Relaxed structures: Sr(001) on Ti-ended Ti3AlC2(0001) (312 MAX structure)

The metal film is strained to fit the substrate, and the learned potential PET-MAD placed it. DFT then relaxed the substrate's upper half and the film's two nearest planes, with the rest of the film rigid.

The interface (28 Al, 56 C, 24 Sr and 84 Ti atoms), relaxed in r2SCAN+rVV10:
192
Lattice="3.0639 5.3069 0 -16.8516 7.9603 0 0 0 39.6512" pbc="T T F"
Al 0 0 5.5
Al -4.596 2.653 5.5
Al -1.532 2.653 5.5
Al 1.532 2.653 5.5
Al -9.192 5.307 5.5
Al -6.128 5.307 5.5
Al -3.064 5.307 5.5
Al 0 5.307 5.5
Al -13.788 7.96 5.5
Al -10.724 7.96 5.5
Al -7.66 7.96 5.5
Al -4.596 7.96 5.5
Al -12.256 10.614 5.5
Al -9.192 10.614 5.5
Ti -1.532 0.884 7.735
Ti -6.128 3.538 7.735
Ti -3.064 3.538 7.735
Ti 0 3.538 7.735
Ti -10.724 6.191 7.735
Ti -7.66 6.191 7.735
Ti -4.596 6.191 7.735
Ti -1.532 6.191 7.735
Ti -15.32 8.845 7.735
Ti -12.256 8.845 7.735
Ti -9.192 8.845 7.735
Ti -6.128 8.845 7.735
Ti -13.788 11.498 7.735
Ti -10.724 11.498 7.735
C -3.064 1.769 8.824
C 0 1.769 8.824
C -7.66 4.423 8.824
C -4.596 4.423 8.824
C -1.532 4.422 8.824
C 1.532 4.423 8.824
C -12.256 7.076 8.824
C -9.192 7.076 8.824
C -6.128 7.076 8.824
C -3.064 7.076 8.824
C -13.788 9.729 8.824
C -10.724 9.729 8.824
C -7.66 9.729 8.824
C -12.256 12.383 8.824
Ti 0 0 10.104
Ti -4.596 2.653 10.104
Ti -1.532 2.653 10.104
Ti 1.532 2.653 10.104
Ti -9.192 5.307 10.104
Ti -6.128 5.307 10.104
Ti -3.064 5.307 10.104
Ti 0 5.307 10.104
Ti -13.788 7.96 10.104
Ti -10.724 7.96 10.104
Ti -7.66 7.96 10.104
Ti -4.596 7.96 10.104
Ti -12.256 10.614 10.104
Ti -9.192 10.614 10.104
C -1.532 0.884 11.401
C -6.128 3.538 11.401
C -3.064 3.538 11.401
C 0 3.538 11.401
C -10.724 6.191 11.401
C -7.66 6.191 11.401
C -4.596 6.191 11.401
C -1.532 6.191 11.401
C -15.32 8.845 11.401
C -12.256 8.845 11.401
C -9.192 8.845 11.401
C -6.128 8.845 11.401
C -13.788 11.498 11.401
C -10.724 11.498 11.401
Ti -3.064 1.769 12.473
Ti 0 1.769 12.473
Ti -7.66 4.423 12.473
Ti -4.596 4.422 12.473
Ti -1.532 4.423 12.473
Ti 1.532 4.422 12.473
Ti -12.256 7.076 12.473
Ti -9.192 7.076 12.473
Ti -6.128 7.076 12.473
Ti -3.064 7.076 12.473
Ti -13.788 9.729 12.473
Ti -10.724 9.729 12.473
Ti -7.66 9.729 12.473
Ti -12.256 12.383 12.473
Al -0.003 0.002 14.762
Al -4.597 2.655 14.766
Al -1.534 2.655 14.764
Al 1.53 2.655 14.762
Al -9.188 5.305 14.762
Al -6.127 5.307 14.765
Al -3.064 5.307 14.766
Al -0.002 5.308 14.764
Al -13.787 7.96 14.76
Al -10.721 7.959 14.76
Al -7.656 7.959 14.762
Al -4.594 7.959 14.765
Al -12.256 10.614 14.759
Al -9.189 10.612 14.76
Ti -0.003 1.77 17.047
Ti -7.657 4.421 17.05
Ti 1.528 4.424 17.046
Ti -12.254 7.074 17.039
Ti -9.189 7.075 17.043
Ti -13.789 9.73 17.04
Ti -10.724 9.729 17.038
Ti -7.658 9.727 17.044
Ti -12.259 12.383 17.039
Ti -3.066 1.77 17.051
Ti -4.596 4.423 17.053
Ti -1.533 4.423 17.053
Ti -6.127 7.075 17.051
Ti -3.064 7.076 17.054
C -1.535 0.885 18.128
C -6.129 3.538 18.134
C -3.066 3.538 18.131
C -0.002 3.54 18.127
C -10.724 6.191 18.119
C -7.66 6.191 18.127
C -4.596 6.192 18.132
C -1.532 6.192 18.133
C -15.322 8.846 18.117
C -12.256 8.845 18.115
C -9.191 8.844 18.119
C -6.127 8.845 18.127
C -13.789 11.498 18.12
C -10.725 11.498 18.114
Ti -4.595 2.654 19.41
Ti -1.534 2.652 19.411
Ti 1.536 2.659 19.4
Ti -9.191 5.309 19.397
Ti -6.128 5.312 19.413
Ti -3.063 5.306 19.416
Ti 0.001 5.309 19.411
Ti 3.059 5.301 19.401
Ti -13.79 7.959 19.387
Ti -10.717 7.968 19.393
Ti -7.662 7.959 19.412
Ti -4.6 7.959 19.411
Ti -12.255 10.614 19.396
Ti -9.198 10.605 19.395
C -3.059 1.767 20.733
C -0.005 1.763 20.711
C -7.666 4.431 20.725
C -4.595 4.422 20.728
C -1.53 4.425 20.732
C 1.543 4.42 20.732
C -12.269 7.078 20.698
C -9.189 7.085 20.722
C -6.131 7.077 20.736
C -3.064 7.075 20.731
C -13.783 9.737 20.714
C -10.719 9.727 20.723
C -7.67 9.724 20.71
C -12.255 12.375 20.703
Ti 0.013 3.525 21.748
Ti -10.739 6.2 21.707
Ti -15.315 8.838 21.715
Ti -12.254 8.838 21.743
Ti -1.529 0.876 21.791
Ti -6.143 3.545 21.762
Ti -3.061 3.535 21.772
Ti -7.67 6.194 21.785
Ti -4.593 6.185 21.776
Ti -1.529 6.205 21.778
Ti -9.193 8.845 21.807
Ti -6.144 8.865 21.76
Ti -13.768 11.5 21.799
Ti -10.732 11.501 21.759
Sr -4.775 3.419 24.827
Sr -0.505 4.749 24.833
Sr -10.358 6.047 24.813
Sr -6.005 7.346 24.803
Sr -16.131 8.711 24.817
Sr -11.677 10.047 24.794
Sr -13.231 7.385 27.937
Sr -2.006 2.078 27.978
Sr -7.606 4.732 27.959
Sr -3.267 6.06 27.977
Sr -8.871 8.71 27.966
Sr -14.524 11.362 27.96
Sr -4.807 3.404 30.951
Sr -0.466 4.731 30.951
Sr -10.424 6.057 30.951
Sr -6.084 7.384 30.951
Sr -16.041 8.711 30.951
Sr -11.701 10.037 30.951
Sr -1.998 2.077 33.984
Sr -7.616 4.731 33.984
Sr -3.275 6.057 33.984
Sr -13.233 7.384 33.984
Sr -8.892 8.711 33.984
Sr -14.509 11.364 33.984

The strained film alone (24 Sr atoms), relaxed in r2SCAN+rVV10:
24
Lattice="3.0639 5.3069 0 -16.8516 7.9603 0 0 0 39.6512" pbc="T T F"
Sr -10.383 6.048 24.941
Sr -6.04 7.365 24.947
Sr -16.096 8.714 24.944
Sr -11.694 10.039 24.932
Sr -4.792 3.408 24.96
Sr -0.494 4.739 24.961
Sr -13.232 7.384 27.941
Sr -2.001 2.075 27.971
Sr -7.611 4.732 27.961
Sr -3.271 6.059 27.973
Sr -8.884 8.711 27.955
Sr -14.512 11.359 27.955
Sr -4.807 3.404 30.951
Sr -0.466 4.731 30.951
Sr -10.424 6.057 30.951
Sr -6.084 7.384 30.951
Sr -16.041 8.711 30.951
Sr -11.701 10.037 30.951
Sr -1.998 2.077 33.984
Sr -7.616 4.731 33.984
Sr -3.275 6.057 33.984
Sr -13.233 7.384 33.984
Sr -8.892 8.711 33.984
Sr -14.509 11.364 33.984

The substrate's slab alone (28 Al, 56 C and 84 Ti atoms), relaxed in r2SCAN+rVV10:
168
Lattice="3.0639 5.3069 0 -16.8516 7.9603 0 0 0 39.6512" pbc="T T F"
Al 0 0 5.5
Al -4.596 2.653 5.5
Al -1.532 2.653 5.5
Al 1.532 2.653 5.5
Al -9.192 5.307 5.5
Al -6.128 5.307 5.5
Al -3.064 5.307 5.5
Al 0 5.307 5.5
Al -13.788 7.96 5.5
Al -10.724 7.96 5.5
Al -7.66 7.96 5.5
Al -4.596 7.96 5.5
Al -12.256 10.614 5.5
Al -9.192 10.614 5.5
Ti -1.532 0.884 7.735
Ti -6.128 3.538 7.735
Ti -3.064 3.538 7.735
Ti 0 3.538 7.735
Ti -10.724 6.191 7.735
Ti -7.66 6.191 7.735
Ti -4.596 6.191 7.735
Ti -1.532 6.191 7.735
Ti -15.32 8.845 7.735
Ti -12.256 8.845 7.735
Ti -9.192 8.845 7.735
Ti -6.128 8.845 7.735
Ti -13.788 11.498 7.735
Ti -10.724 11.498 7.735
C -3.064 1.769 8.824
C 0 1.769 8.824
C -7.66 4.423 8.824
C -4.596 4.423 8.824
C -1.532 4.422 8.824
C 1.532 4.423 8.824
C -12.256 7.076 8.824
C -9.192 7.076 8.824
C -6.128 7.076 8.824
C -3.064 7.076 8.824
C -13.788 9.729 8.824
C -10.724 9.729 8.824
C -7.66 9.729 8.824
C -12.256 12.383 8.824
Ti 0 0 10.104
Ti -4.596 2.653 10.104
Ti -1.532 2.653 10.104
Ti 1.532 2.653 10.104
Ti -9.192 5.307 10.104
Ti -6.128 5.307 10.104
Ti -3.064 5.307 10.104
Ti 0 5.307 10.104
Ti -13.788 7.96 10.104
Ti -10.724 7.96 10.104
Ti -7.66 7.96 10.104
Ti -4.596 7.96 10.104
Ti -12.256 10.614 10.104
Ti -9.192 10.614 10.104
C -1.532 0.884 11.401
C -6.128 3.538 11.401
C -3.064 3.538 11.401
C 0 3.538 11.401
C -10.724 6.191 11.401
C -7.66 6.191 11.401
C -4.596 6.191 11.401
C -1.532 6.191 11.401
C -15.32 8.845 11.401
C -12.256 8.845 11.401
C -9.192 8.845 11.401
C -6.128 8.845 11.401
C -13.788 11.498 11.401
C -10.724 11.498 11.401
Ti -3.064 1.769 12.473
Ti 0 1.769 12.473
Ti -7.66 4.423 12.473
Ti -4.596 4.422 12.473
Ti -1.532 4.423 12.473
Ti 1.532 4.422 12.473
Ti -12.256 7.076 12.473
Ti -9.192 7.076 12.473
Ti -6.128 7.076 12.473
Ti -3.064 7.076 12.473
Ti -13.788 9.729 12.473
Ti -10.724 9.729 12.473
Ti -7.66 9.729 12.473
Ti -12.256 12.383 12.473
Al 0 0 14.757
Al -4.596 2.653 14.757
Al -1.532 2.653 14.757
Al 1.532 2.653 14.757
Al -9.192 5.307 14.757
Al -6.128 5.307 14.757
Al -3.064 5.307 14.757
Al 0 5.307 14.757
Al -13.788 7.96 14.757
Al -10.724 7.96 14.757
Al -7.66 7.96 14.757
Al -4.596 7.96 14.757
Al -12.256 10.614 14.757
Al -9.192 10.614 14.757
Ti -3.064 1.769 17.043
Ti 0 1.769 17.043
Ti -7.66 4.423 17.043
Ti -4.596 4.423 17.043
Ti -1.532 4.423 17.043
Ti 1.532 4.423 17.043
Ti -12.256 7.076 17.043
Ti -9.192 7.076 17.043
Ti -6.128 7.076 17.043
Ti -3.064 7.076 17.043
Ti -13.788 9.73 17.043
Ti -10.724 9.73 17.043
Ti -7.66 9.73 17.043
Ti -12.256 12.383 17.043
C -1.532 0.885 18.118
C -6.128 3.538 18.118
C -3.064 3.538 18.118
C 0 3.538 18.118
C -10.724 6.192 18.118
C -7.66 6.192 18.118
C -4.596 6.192 18.118
C -1.532 6.192 18.118
C -15.32 8.845 18.118
C -12.256 8.845 18.118
C -9.192 8.845 18.118
C -6.128 8.845 18.118
C -13.788 11.499 18.118
C -10.724 11.499 18.118
Ti 0 0 19.396
Ti -4.596 2.654 19.396
Ti -1.532 2.654 19.396
Ti 1.532 2.654 19.396
Ti -9.192 5.307 19.396
Ti -6.128 5.307 19.396
Ti -3.064 5.307 19.396
Ti 0 5.307 19.396
Ti -13.787 7.961 19.396
Ti -10.723 7.961 19.396
Ti -7.66 7.961 19.396
Ti -4.596 7.961 19.396
Ti -12.255 10.614 19.396
Ti -9.192 10.614 19.396
C -3.064 1.769 20.725
C 0 1.769 20.725
C -7.66 4.423 20.725
C -4.596 4.423 20.725
C -1.532 4.422 20.725
C 1.532 4.423 20.725
C -12.255 7.076 20.725
C -9.192 7.076 20.725
C -6.128 7.076 20.725
C -3.064 7.076 20.725
C -13.787 9.729 20.725
C -10.723 9.729 20.725
C -7.66 9.729 20.725
C -12.255 12.383 20.725
Ti -1.532 0.884 21.748
Ti -6.128 3.538 21.748
Ti -3.064 3.538 21.748
Ti 0 3.538 21.748
Ti -10.724 6.191 21.748
Ti -7.66 6.191 21.748
Ti -4.596 6.191 21.748
Ti -1.532 6.191 21.748
Ti -15.319 8.845 21.748
Ti -12.256 8.845 21.748
Ti -9.192 8.845 21.748
Ti -6.128 8.845 21.748
Ti -13.787 11.498 21.748
Ti -10.724 11.498 21.748

The strained film alone (24 Sr atoms), relaxed in r2SCAN+rVV10:
24
Lattice="3.0639 5.3069 0 -16.8516 7.9603 0 0 0 39.6512" pbc="T T F"
Sr -4.769 3.392 24.117
Sr -0.429 4.718 24.117
Sr -10.387 6.045 24.117
Sr -6.046 7.372 24.117
Sr -16.004 8.699 24.117
Sr -11.663 10.025 24.117
Sr -1.953 2.072 27.061
Sr -7.57 4.725 27.061
Sr -3.229 6.052 27.061
Sr -13.187 7.379 27.061
Sr -8.847 8.706 27.061
Sr -14.464 11.359 27.061
Sr -4.766 3.404 30.085
Sr -0.426 4.731 30.085
Sr -10.383 6.057 30.085
Sr -6.043 7.384 30.085
Sr -16.001 8.711 30.085
Sr -11.66 10.037 30.085
Sr -1.958 2.077 33.118
Sr -7.575 4.731 33.118
Sr -3.234 6.057 33.118
Sr -13.192 7.384 33.118
Sr -8.851 8.711 33.118
Sr -14.469 11.364 33.118
